Relaxed structures: Ti3C2As

In Ti3C2As, one C atom in 16 was replaced by B, F or Si. All runs used one cell of 48 atoms, in which the atoms and the lattice relaxed.

B substituting for C in Ti3C2As (P63/mmc), 1 in 16, relaxed in r2SCAN:
{"group": "P3m1", "cell": {"a": 6.326, "c": 16.96}, "sites": [["As", "1b", "1/3", "2/3", 0.2497], ["As", "1b", "1/3", "2/3", 0.7509], ["As", "3d", 0.3328, 0.1664, 0.2496], ["As", "3d", 0.3347, 0.1673, 0.7507], ["B", "1a", 0, 0, 0.5747], ["C", "1a", 0, 0, 0.9255], ["C", "1c", "2/3", "1/3", 0.0752], ["C", "1c", "2/3", "1/3", 0.4241], ["C", "3d", 0.0003, 0.5002, 0.9255], ["C", "3d", 0.1667, 0.3334, 0.0752], ["C", "3d", 0.1671, 0.3341, 0.4241], ["C", "3d", 0.5, 0, 0.5748], ["Ti", "1a", 0, 0, 0.1386], ["Ti", "1a", 0, 0, 0.3613], ["Ti", "1b", "1/3", "2/3", 0.0004], ["Ti", "1b", "1/3", "2/3", 0.4995], ["Ti", "1c", "2/3", "1/3", 0.6379], ["Ti", "1c", "2/3", "1/3", 0.8625], ["Ti", "3d", 0, 0.5, 0.1386], ["Ti", "3d", 0.0013, 0.5007, 0.3601], ["Ti", "3d", 0.1665, 0.3329, 0.8621], ["Ti", "3d", 0.1694, 0.3387, 0.6401], ["Ti", "3d", 0.3333, 0.1667, 0.0004], ["Ti", "3d", 0.3383, 0.1691, 0.4987]]}

B substituting for C in Ti3C2As (P63/mmc), 1 in 16, relaxed in PBEsol:
{"group": "P3m1", "cell": {"a": 6.235, "c": 17.026}, "sites": [["As", "1b", "1/3", "2/3", 0.2497], ["As", "1b", "1/3", "2/3", 0.7507], ["As", "3d", 0.333, 0.1665, 0.2496], ["As", "3d", 0.3345, 0.1672, 0.7506], ["B", "1a", 0, 0, 0.5738], ["C", "1a", 0, 0, 0.9265], ["C", "1c", "2/3", "1/3", 0.0741], ["C", "1c", "2/3", "1/3", 0.4251], ["C", "3d", 0, 0.5, 0.5738], ["C", "3d", 0.0003, 0.5001, 0.9265], ["C", "3d", 0.1667, 0.3334, 0.0741], ["C", "3d", 0.167, 0.3339, 0.4254], ["Ti", "1a", 0, 0, 0.1372], ["Ti", "1a", 0, 0, 0.3625], ["Ti", "1b", "1/3", "2/3", 0.0004], ["Ti", "1b", "1/3", "2/3", 0.4995], ["Ti", "1c", "2/3", "1/3", 0.6367], ["Ti", "1c", "2/3", "1/3", 0.8637], ["Ti", "3d", 0.0001, 0.5, 0.1373], ["Ti", "3d", 0.0013, 0.5006, 0.3615], ["Ti", "3d", 0.1666, 0.3331, 0.8634], ["Ti", "3d", 0.1697, 0.3394, 0.639], ["Ti", "3d", 0.3333, 0.1667, 0.0004], ["Ti", "3d", 0.3386, 0.1693, 0.4986]]}

F substituting for C in Ti3C2As (P63/mmc), 1 in 16, relaxed in r2SCAN:
{"group": "P3m1", "cell": {"a": 6.356, "c": 16.811}, "sites": [["As", "1b", "1/3", "2/3", 0.2497], ["As", "1b", "1/3", "2/3", 0.75], ["As", "3d", 0.3285, 0.1643, 0.7493], ["As", "3d", 0.3324, 0.1662, 0.2502], ["C", "1a", 0, 0, 0.925], ["C", "1c", "2/3", "1/3", 0.0754], ["C", "1c", "2/3", "1/3", 0.423], ["C", "3d", 0.1654, 0.3308, 0.4259], ["C", "3d", 0.1668, 0.3336, 0.0753], ["C", "3d", 0.5003, 0.0007, 0.9245], ["C", "3d", 0.5009, 0.0019, 0.5749], ["F", "1a", 0, 0, 0.579], ["Ti", "1a", 0, 0, 0.1387], ["Ti", "1a", 0, 0, 0.3623], ["Ti", "1b", "1/3", "2/3", 0.0001], ["Ti", "1b", "1/3", "2/3", 0.4995], ["Ti", "1c", "2/3", "1/3", 0.6402], ["Ti", "1c", "2/3", "1/3", 0.8602], ["Ti", "3d", 0.0018, 0.5009, 0.3598], ["Ti", "3d", 0.1664, 0.3329, 0.8614], ["Ti", "3d", 0.1778, 0.3556, 0.6417], ["Ti", "3d", 0.3338, 0.1669, 0.9999], ["Ti", "3d", 0.3555, 0.1777, 0.497], ["Ti", "3d", 0.5001, 0.0001, 0.1392]]}

F substituting for C in Ti3C2As (P63/mmc), 1 in 16, relaxed in PBEsol:
{"group": "P3m1", "cell": {"a": 6.27, "c": 16.845}, "sites": [["As", "1b", "1/3", "2/3", 0.2494], ["As", "1b", "1/3", "2/3", 0.7503], ["As", "3d", 0.3286, 0.1643, 0.7496], ["As", "3d", 0.3328, 0.1664, 0.2501], ["C", "1a", 0, 0, 0.9257], ["C", "1c", "2/3", "1/3", 0.0743], ["C", "1c", "2/3", "1/3", 0.424], ["C", "3d", 0.1656, 0.3311, 0.4268], ["C", "3d", 0.1668, 0.3337, 0.0742], ["C", "3d", 0.5004, 0.0008, 0.9253], ["C", "3d", 0.5009, 0.0019, 0.5743], ["F", "1a", 0, 0, 0.5774], ["Ti", "1a", 0, 0, 0.1375], ["Ti", "1a", 0, 0, 0.3631], ["Ti", "1b", "1/3", "2/3", 0.4999], ["Ti", "1b", "1/3", "2/3", 0.9998], ["Ti", "1c", "2/3", "1/3", 0.6392], ["Ti", "1c", "2/3", "1/3", 0.8614], ["Ti", "3d", 0.0018, 0.5009, 0.3612], ["Ti", "3d", 0.1667, 0.3334, 0.8621], ["Ti", "3d", 0.1771, 0.3541, 0.641], ["Ti", "3d", 0.3333, 0.1666, 0.9997], ["Ti", "3d", 0.353, 0.1765, 0.4973], ["Ti", "3d", 0.5, 0.0001, 0.1377]]}

Si substituting for C in Ti3C2As (P63/mmc), 1 in 16, relaxed in r2SCAN:
{"group": "P3m1", "cell": {"a": 6.392, "c": 16.905}, "sites": [["As", "1b", "1/3", "2/3", 0.2482], ["As", "1b", "1/3", "2/3", 0.7556], ["As", "3d", 0.3319, 0.1659, 0.2489], ["As", "3d", 0.3357, 0.1679, 0.7518], ["C", "1a", 0, 0, 0.9261], ["C", "1c", "2/3", "1/3", 0.0757], ["C", "1c", "2/3", "1/3", 0.4206], ["C", "3d", 0.0003, 0.5002, 0.9259], ["C", "3d", 0.1667, 0.3335, 0.0757], ["C", "3d", 0.168, 0.336, 0.422], ["C", "3d", 0.5002, 0.0003, 0.575], ["Si", "1a", 0, 0, 0.5737], ["Ti", "1a", 0, 0, 0.1386], ["Ti", "1a", 0, 0, 0.3607], ["Ti", "1b", "1/3", "2/3", 0.0008], ["Ti", "1b", "1/3", "2/3", 0.4985], ["Ti", "1c", "2/3", "1/3", 0.6389], ["Ti", "1c", "2/3", "1/3", 0.8632], ["Ti", "3d", 0.0046, 0.5023, 0.3575], ["Ti", "3d", 0.1658, 0.3316, 0.8628], ["Ti", "3d", 0.1792, 0.3584, 0.6452], ["Ti", "3d", 0.3334, 0.1667, 0.0009], ["Ti", "3d", 0.355, 0.1775, 0.4951], ["Ti", "3d", 0.5, 0.0001, 0.1389]]}

Si substituting for C in Ti3C2As (P63/mmc), 1 in 16, relaxed in PBEsol:
{"group": "P3m1", "cell": {"a": 6.301, "c": 16.958}, "sites": [["As", "1b", "1/3", "2/3", 0.2481], ["As", "1b", "1/3", "2/3", 0.7555], ["As", "3d", 0.3317, 0.1659, 0.2489], ["As", "3d", 0.3366, 0.1683, 0.7519], ["C", "1a", 0, 0, 0.9274], ["C", "1c", "2/3", "1/3", 0.0747], ["C", "1c", "2/3", "1/3", 0.421], ["C", "3d", 0.0005, 0.5002, 0.9271], ["C", "3d", 0.1668, 0.3335, 0.0747], ["C", "3d", 0.1678, 0.3356, 0.4232], ["C", "3d", 0.5001, 0.0001, 0.5739], ["Si", "1a", 0, 0, 0.5731], ["Ti", "1a", 0, 0, 0.1373], ["Ti", "1a", 0, 0, 0.3617], ["Ti", "1b", "1/3", "2/3", 0.0009], ["Ti", "1b", "1/3", "2/3", 0.4986], ["Ti", "1c", "2/3", "1/3", 0.6373], ["Ti", "1c", "2/3", "1/3", 0.8646], ["Ti", "3d", 0.0045, 0.5023, 0.3587], ["Ti", "3d", 0.166, 0.3319, 0.8642], ["Ti", "3d", 0.1795, 0.3591, 0.6443], ["Ti", "3d", 0.3335, 0.1667, 0.0009], ["Ti", "3d", 0.355, 0.1775, 0.4947], ["Ti", "3d", 0.5, 0.0001, 0.1377]]}
